Relaxed structures from a DFT study of SiHCH3 adsorbed on Si-terminated PtSi(011) (axes b < a < c)

They can include metastable forms and reference structures, such as a clean host or a free molecule. Learned potentials proposed many of the starting structures, and made any amorphous part.

A slab (CH4Pt48Si49), relaxed in rev-vdW-DF2 with the first 48 atoms held:
102
Lattice="13.2958 0 0 -5.9615 11.8844 0 0 0 25" pbc="T T F"
Si 6.135 1.099 6
Si 12.101 1.52 6
Si 1.321 4.07 6
Si 7.286 4.491 6
Si -3.494 7.041 6
Si 2.472 7.462 6
Si 4.988 10.012 6
Si -2.342 10.433 6
Pt 3.877 0.831 6.859
Pt 8.06 2.352 6.859
Pt -0.938 3.802 6.859
Pt 3.245 5.323 6.859
Pt 7.544 6.773 6.859
Pt -1.569 8.294 6.859
Pt 2.729 9.744 6.859
Pt 6.912 11.265 6.859
Pt 10.164 0.376 7.21
Pt 1.167 1.826 7.21
Pt 5.35 3.347 7.21
Pt 9.648 4.797 7.21
Pt 0.535 6.318 7.21
Pt 4.834 7.768 7.21
Pt -4.279 9.289 7.21
Pt 0.019 10.739 7.21
Si 7.906 0.108 8.069
Si 10.422 2.658 8.069
Si 3.091 3.079 8.069
Si 5.607 5.629 8.069
Si -1.723 6.051 8.069
Si 0.793 8.601 8.069
Si 6.758 9.022 8.069
Si -4.021 11.572 8.069
Si 4.608 0.151 9.099
Si 7.124 2.701 9.099
Si -0.206 3.122 9.099
Si 2.31 5.672 9.099
Si 8.275 6.093 9.099
Si -2.505 8.643 9.099
Si 3.461 9.065 9.099
Si 5.977 11.615 9.099
Pt 0.567 0.984 9.958
Pt 4.866 2.433 9.958
Pt 9.049 3.955 9.958
Pt 0.051 5.405 9.958
Pt 4.234 6.926 9.958
Pt 8.533 8.376 9.958
Pt -0.58 9.897 9.958
Pt 3.719 11.347 9.958
Pt -2.687 6.447 10.235
Pt 6.955 0.475 10.269
Pt 11.164 1.948 10.252
Pt 2.145 3.441 10.256
Pt 6.358 4.934 10.258
Pt 1.542 7.902 10.294
Pt 5.807 9.39 10.267
Pt -3.268 10.88 10.264
Si -1.962 4.279 11.02
Si 2.858 1.296 11.11
Si 4.129 4.61 11.126
Si 6.504 7.242 11.11
Si -0.685 7.582 11.134
Si 1.697 10.214 11.131
Si 7.8 10.547 11.124
Si 8.935 1.634 11.161
Si -0.43 1.17 12.262
Si 5.568 1.655 12.302
Si 8.038 4.187 12.306
Si 0.723 4.614 12.29
Si 3.193 7.166 12.306
Si 9.2 7.607 12.269
Si -1.553 10.141 12.296
Si 4.365 10.559 12.302
Pt 10.028 5.408 12.905
Pt 1.549 2.409 13.012
Pt -1.217 3.344 13.033
Pt 5.197 8.371 13.035
Pt -3.888 9.893 13.049
Pt 10.518 0.966 13.09
Pt 5.725 3.956 13.064
Pt 0.418 11.371 13.06
Pt 3.592 0.423 13.192
Pt 3.018 4.871 13.209
Pt 7.241 6.377 13.183
Pt 0.869 6.863 13.169
Pt -1.774 7.858 13.22
Pt 2.404 9.322 13.218
Pt 6.687 10.801 13.208
Pt 7.878 1.952 13.303
Si 1.309 0.16 14.157
Si 3.804 2.709 14.154
Si 9.9 3.241 14.178
Si -1.141 5.614 14.158
Si 4.959 6.126 14.16
Si 7.483 8.656 14.159
Si 0.135 9.1 14.188
Si 2.677 11.625 14.177
Si -2.181 4.353 15.948
H -0.496 2.577 16.416
H 10.285 5.269 16.804
C -1.112 3.248 17.031
H 11.55 2.638 17.693
H -0.448 3.862 17.658

A slab (CH4Pt48Si49), relaxed in rev-vdW-DF2 with the first 48 atoms held:
102
Lattice="13.2958 0 0 -5.9615 11.8844 0 0 0 25" pbc="T T F"
Si 6.135 1.099 6
Si 12.101 1.52 6
Si 1.321 4.07 6
Si 7.286 4.491 6
Si -3.494 7.041 6
Si 2.472 7.462 6
Si 4.988 10.012 6
Si -2.342 10.433 6
Pt 3.877 0.831 6.859
Pt 8.06 2.352 6.859
Pt -0.938 3.802 6.859
Pt 3.245 5.323 6.859
Pt 7.544 6.773 6.859
Pt -1.569 8.294 6.859
Pt 2.729 9.744 6.859
Pt 6.912 11.265 6.859
Pt 10.164 0.376 7.21
Pt 1.167 1.826 7.21
Pt 5.35 3.347 7.21
Pt 9.648 4.797 7.21
Pt 0.535 6.318 7.21
Pt 4.834 7.768 7.21
Pt -4.279 9.289 7.21
Pt 0.019 10.739 7.21
Si 7.906 0.108 8.069
Si 10.422 2.658 8.069
Si 3.091 3.079 8.069
Si 5.607 5.629 8.069
Si -1.723 6.051 8.069
Si 0.793 8.601 8.069
Si 6.758 9.022 8.069
Si -4.021 11.572 8.069
Si 4.608 0.151 9.099
Si 7.124 2.701 9.099
Si -0.206 3.122 9.099
Si 2.31 5.672 9.099
Si 8.275 6.093 9.099
Si -2.505 8.643 9.099
Si 3.461 9.065 9.099
Si 5.977 11.615 9.099
Pt 0.567 0.984 9.958
Pt 4.866 2.433 9.958
Pt 9.049 3.955 9.958
Pt 0.051 5.405 9.958
Pt 4.234 6.926 9.958
Pt 8.533 8.376 9.958
Pt -0.58 9.897 9.958
Pt 3.719 11.347 9.958
Pt 6.951 0.472 10.277
Pt 11.171 1.966 10.252
Pt 2.136 3.447 10.262
Pt 6.36 4.941 10.265
Pt -2.668 6.419 10.275
Pt 1.549 7.912 10.267
Pt 5.804 9.388 10.264
Pt -3.267 10.883 10.254
Si 2.845 1.301 11.114
Si 8.944 1.638 11.13
Si -1.963 4.264 11.121
Si 4.128 4.609 11.117
Si 6.507 7.245 11.117
Si 1.708 10.213 11.119
Si 7.794 10.558 11.115
Si -0.686 7.597 11.151
Si -0.434 1.238 12.291
Si 5.531 1.631 12.286
Si 8.025 4.176 12.288
Si 0.72 4.633 12.284
Si 3.22 7.174 12.274
Si 9.175 7.574 12.29
Si -1.581 10.101 12.292
Si 4.395 10.58 12.279
Pt 10.543 1.001 13.044
Pt 1.554 2.436 13.036
Pt 5.705 3.947 13.042
Pt 9.998 5.368 13.022
Pt 5.199 8.375 13.04
Pt -3.929 9.898 13.007
Pt 0.899 6.955 13.066
Pt 0.387 11.309 13.065
Pt 3.581 0.417 13.19
Pt 7.82 1.879 13.205
Pt -1.228 3.41 13.209
Pt 3.016 4.887 13.191
Pt 7.222 6.358 13.193
Pt 2.48 9.369 13.215
Pt 6.683 10.82 13.198
Pt -1.869 7.82 13.283
Si 1.29 0.183 14.141
Si 3.81 2.717 14.155
Si 9.767 3.138 14.16
Si -0.975 5.687 14.154
Si 4.952 6.12 14.168
Si 7.46 8.655 14.152
Si 0.265 9.118 14.197
Si 2.691 11.646 14.182
Si -1.434 8.484 15.632
H -2.635 10.62 16.059
H -0.941 7.375 16.512
C -2.507 9.674 16.601
H -3.503 9.232 16.767
H -2.043 9.871 17.579

A slab (CH4Pt48Si49), relaxed in rev-vdW-DF2 with the first 48 atoms held:
102
Lattice="13.2958 0 0 -5.9615 11.8844 0 0 0 25" pbc="T T F"
Si 6.135 1.099 6
Si 12.101 1.52 6
Si 1.321 4.07 6
Si 7.286 4.491 6
Si -3.494 7.041 6
Si 2.472 7.462 6
Si 4.988 10.012 6
Si -2.342 10.433 6
Pt 3.877 0.831 6.859
Pt 8.06 2.352 6.859
Pt -0.938 3.802 6.859
Pt 3.245 5.323 6.859
Pt 7.544 6.773 6.859
Pt -1.569 8.294 6.859
Pt 2.729 9.744 6.859
Pt 6.912 11.265 6.859
Pt 10.164 0.376 7.21
Pt 1.167 1.826 7.21
Pt 5.35 3.347 7.21
Pt 9.648 4.797 7.21
Pt 0.535 6.318 7.21
Pt 4.834 7.768 7.21
Pt -4.279 9.289 7.21
Pt 0.019 10.739 7.21
Si 7.906 0.108 8.069
Si 10.422 2.658 8.069
Si 3.091 3.079 8.069
Si 5.607 5.629 8.069
Si -1.723 6.051 8.069
Si 0.793 8.601 8.069
Si 6.758 9.022 8.069
Si -4.021 11.572 8.069
Si 4.608 0.151 9.099
Si 7.124 2.701 9.099
Si -0.206 3.122 9.099
Si 2.31 5.672 9.099
Si 8.275 6.093 9.099
Si -2.505 8.643 9.099
Si 3.461 9.065 9.099
Si 5.977 11.615 9.099
Pt 0.567 0.984 9.958
Pt 4.866 2.433 9.958
Pt 9.049 3.955 9.958
Pt 0.051 5.405 9.958
Pt 4.234 6.926 9.958
Pt 8.533 8.376 9.958
Pt -0.58 9.897 9.958
Pt 3.719 11.347 9.958
Pt -3.236 10.889 10.23
Pt 6.95 0.471 10.265
Pt 11.17 1.974 10.255
Pt 2.131 3.436 10.295
Pt 6.361 4.945 10.269
Pt -2.681 6.41 10.259
Pt 1.549 7.914 10.266
Pt 5.791 9.367 10.255
Si 7.794 10.567 11.021
Si 2.843 1.302 11.134
Si 8.933 1.65 11.11
Si -1.971 4.271 11.125
Si 4.129 4.611 11.131
Si -0.683 7.575 11.111
Si 1.691 10.214 11.124
Si 6.509 7.234 11.162
Si -0.44 1.226 12.291
Si 5.519 1.67 12.297
Si 8.038 4.231 12.301
Si 0.735 4.578 12.307
Si 3.243 7.15 12.302
Si 9.194 7.572 12.307
Si -1.563 10.144 12.268
Si 4.337 10.536 12.263
Pt -3.901 9.9 12.887
Pt 10.514 0.977 13.01
Pt 0.915 6.91 13.035
Pt 6.633 10.809 13.042
Pt 0.384 11.357 13.048
Pt 5.737 3.984 13.06
Pt 10.025 5.402 13.066
Pt 5.204 8.345 13.096
Pt 3.576 0.446 13.218
Pt 7.823 1.913 13.191
Pt 1.503 2.365 13.171
Pt -1.24 3.395 13.207
Pt 3.016 4.841 13.218
Pt -1.787 7.841 13.184
Pt 2.417 9.333 13.208
Pt 7.269 6.43 13.302
Si 1.286 0 14.163
Si 3.832 2.709 14.187
Si 9.77 3.127 14.154
Si -0.986 5.691 14.16
Si 4.951 6.115 14.178
Si 7.512 8.818 14.181
Si 0.144 9.079 14.161
Si 2.651 11.638 14.152
Si -5.141 10.322 15.958
H -2.764 9.649 16.29
H 7.025 10.668 16.887
C -3.607 9.882 16.956
H -3.814 9.005 17.589
H -3.324 10.722 17.608

A slab (CH4Pt48Si49), relaxed in rev-vdW-DF2 with the first 48 atoms held:
102
Lattice="13.2958 0 0 -5.9615 11.8844 0 0 0 25" pbc="T T F"
Si 6.135 1.099 6
Si 12.101 1.52 6
Si 1.321 4.07 6
Si 7.286 4.491 6
Si -3.494 7.041 6
Si 2.472 7.462 6
Si 4.988 10.012 6
Si -2.342 10.433 6
Pt 3.877 0.831 6.859
Pt 8.06 2.352 6.859
Pt -0.938 3.802 6.859
Pt 3.245 5.323 6.859
Pt 7.544 6.773 6.859
Pt -1.569 8.294 6.859
Pt 2.729 9.744 6.859
Pt 6.912 11.265 6.859
Pt 10.164 0.376 7.21
Pt 1.167 1.826 7.21
Pt 5.35 3.347 7.21
Pt 9.648 4.797 7.21
Pt 0.535 6.318 7.21
Pt 4.834 7.768 7.21
Pt -4.279 9.289 7.21
Pt 0.019 10.739 7.21
Si 7.906 0.108 8.069
Si 10.422 2.658 8.069
Si 3.091 3.079 8.069
Si 5.607 5.629 8.069
Si -1.723 6.051 8.069
Si 0.793 8.601 8.069
Si 6.758 9.022 8.069
Si -4.021 11.572 8.069
Si 4.608 0.151 9.099
Si 7.124 2.701 9.099
Si -0.206 3.122 9.099
Si 2.31 5.672 9.099
Si 8.275 6.093 9.099
Si -2.505 8.643 9.099
Si 3.461 9.065 9.099
Si 5.977 11.615 9.099
Pt 0.567 0.984 9.958
Pt 4.866 2.433 9.958
Pt 9.049 3.955 9.958
Pt 0.051 5.405 9.958
Pt 4.234 6.926 9.958
Pt 8.533 8.376 9.958
Pt -0.58 9.897 9.958
Pt 3.719 11.347 9.958
Pt 6.953 0.474 10.259
Pt 11.173 1.968 10.252
Pt 2.129 3.43 10.336
Pt 6.355 4.941 10.258
Pt -2.677 6.422 10.267
Pt 1.545 7.915 10.271
Pt 5.807 9.389 10.26
Pt -3.264 10.871 10.27
Si 2.876 1.287 11.111
Si 8.943 1.644 11.114
Si -1.976 4.275 11.109
Si 4.127 4.615 11.134
Si 6.514 7.245 11.12
Si -0.686 7.585 11.121
Si 1.701 10.219 11.119
Si 7.796 10.553 11.108
Si -0.423 1.24 12.271
Si 5.541 1.652 12.279
Si 8.05 4.206 12.289
Si 0.715 4.669 12.272
Si 3.24 7.192 12.299
Si 9.188 7.593 12.29
Si -1.583 10.156 12.269
Si 4.392 10.575 12.288
Pt 10.549 0.995 13.029
Pt 5.723 3.968 13.036
Pt 10.022 5.421 13.05
Pt 5.224 8.401 13.032
Pt 0.396 11.353 13.035
Pt 1.487 2.534 13.148
Pt 0.908 6.958 13.055
Pt -3.895 9.872 13.091
Pt 3.567 0.443 13.208
Pt 7.84 1.905 13.195
Pt -1.258 3.439 13.195
Pt 3.029 4.92 13.218
Pt 7.239 6.374 13.203
Pt -1.794 7.874 13.2
Pt 2.433 9.361 13.205
Pt 6.719 10.833 13.201
Si 3.845 2.727 14.12
Si 1.366 0.057 14.212
Si 9.76 3.156 14.157
Si -1.003 5.733 14.174
Si 4.975 6.144 14.193
Si 7.471 8.652 14.179
Si 0.146 9.117 14.166
Si 2.678 11.649 14.164
Si 0.783 1.951 15.421
H -0.674 1.977 15.741
H 2.83 2.374 16.803
C 1.758 2.602 16.883
H 1.643 3.696 16.941
H 1.362 2.159 17.809

A slab (CH4Pt48Si49), relaxed in rev-vdW-DF2 with the first 48 atoms held:
102
Lattice="13.2958 0 0 -5.9615 11.8844 0 0 0 25" pbc="T T F"
Si 6.135 1.099 6
Si 12.101 1.52 6
Si 1.321 4.07 6
Si 7.286 4.491 6
Si -3.494 7.041 6
Si 2.472 7.462 6
Si 4.988 10.012 6
Si -2.342 10.433 6
Pt 3.877 0.831 6.859
Pt 8.06 2.352 6.859
Pt -0.938 3.802 6.859
Pt 3.245 5.323 6.859
Pt 7.544 6.773 6.859
Pt -1.569 8.294 6.859
Pt 2.729 9.744 6.859
Pt 6.912 11.265 6.859
Pt 10.164 0.376 7.21
Pt 1.167 1.826 7.21
Pt 5.35 3.347 7.21
Pt 9.648 4.797 7.21
Pt 0.535 6.318 7.21
Pt 4.834 7.768 7.21
Pt -4.279 9.289 7.21
Pt 0.019 10.739 7.21
Si 7.906 0.108 8.069
Si 10.422 2.658 8.069
Si 3.091 3.079 8.069
Si 5.607 5.629 8.069
Si -1.723 6.051 8.069
Si 0.793 8.601 8.069
Si 6.758 9.022 8.069
Si -4.021 11.572 8.069
Si 4.608 0.151 9.099
Si 7.124 2.701 9.099
Si -0.206 3.122 9.099
Si 2.31 5.672 9.099
Si 8.275 6.093 9.099
Si -2.505 8.643 9.099
Si 3.461 9.065 9.099
Si 5.977 11.615 9.099
Pt 0.567 0.984 9.958
Pt 4.866 2.433 9.958
Pt 9.049 3.955 9.958
Pt 0.051 5.405 9.958
Pt 4.234 6.926 9.958
Pt 8.533 8.376 9.958
Pt -0.58 9.897 9.958
Pt 3.719 11.347 9.958
Pt 1.546 7.921 10.235
Pt 6.955 0.477 10.264
Pt 11.176 1.973 10.262
Pt 2.155 3.448 10.282
Pt 6.353 4.942 10.26
Pt -2.68 6.422 10.286
Pt 5.81 9.382 10.276
Pt -3.266 10.875 10.254
Si 2.87 1.289 11.12
Si 8.947 1.639 11.122
Si -1.993 4.276 11.121
Si 6.531 7.236 11.12
Si -0.699 7.607 11.118
Si 1.709 10.214 11.117
Si 7.81 10.539 11.13
Si 4.118 4.627 11.212
Si 0.751 4.572 12.209
Si -0.421 1.188 12.281
Si 5.55 1.646 12.29
Si 8.082 4.191 12.305
Si 3.287 7.132 12.281
Si 9.261 7.555 12.302
Si -1.558 10.119 12.308
Si 4.419 10.54 12.295
Pt 0.966 6.926 12.9
Pt 10.558 0.97 13.025
Pt 1.557 2.39 13.002
Pt 5.715 3.969 13.033
Pt -3.867 9.867 13.038
Pt 0.425 11.334 13.04
Pt 10.065 5.362 13.135
Pt 5.244 8.341 13.066
Pt 3.608 0.421 13.209
Pt 7.85 1.896 13.204
Pt -1.211 3.378 13.163
Pt 7.295 6.365 13.201
Pt 2.472 9.337 13.19
Pt 6.717 10.783 13.215
Pt -1.723 7.81 13.265
Pt 2.945 4.869 13.501
Si 0.2 9.074 14.125
Si 1.322 0.16 14.15
Si 3.865 2.694 14.231
Si 9.806 3.108 14.167
Si -0.859 5.653 14.16
Si 5.001 6.112 14.164
Si 7.537 8.648 14.2
Si 2.697 11.628 14.179
Si 1.271 5.227 15.322
H 1.044 3.94 16.061
H 2.082 7.467 16.125
C 1.759 6.529 16.596
H 2.59 6.13 17.198
H 0.914 6.742 17.269
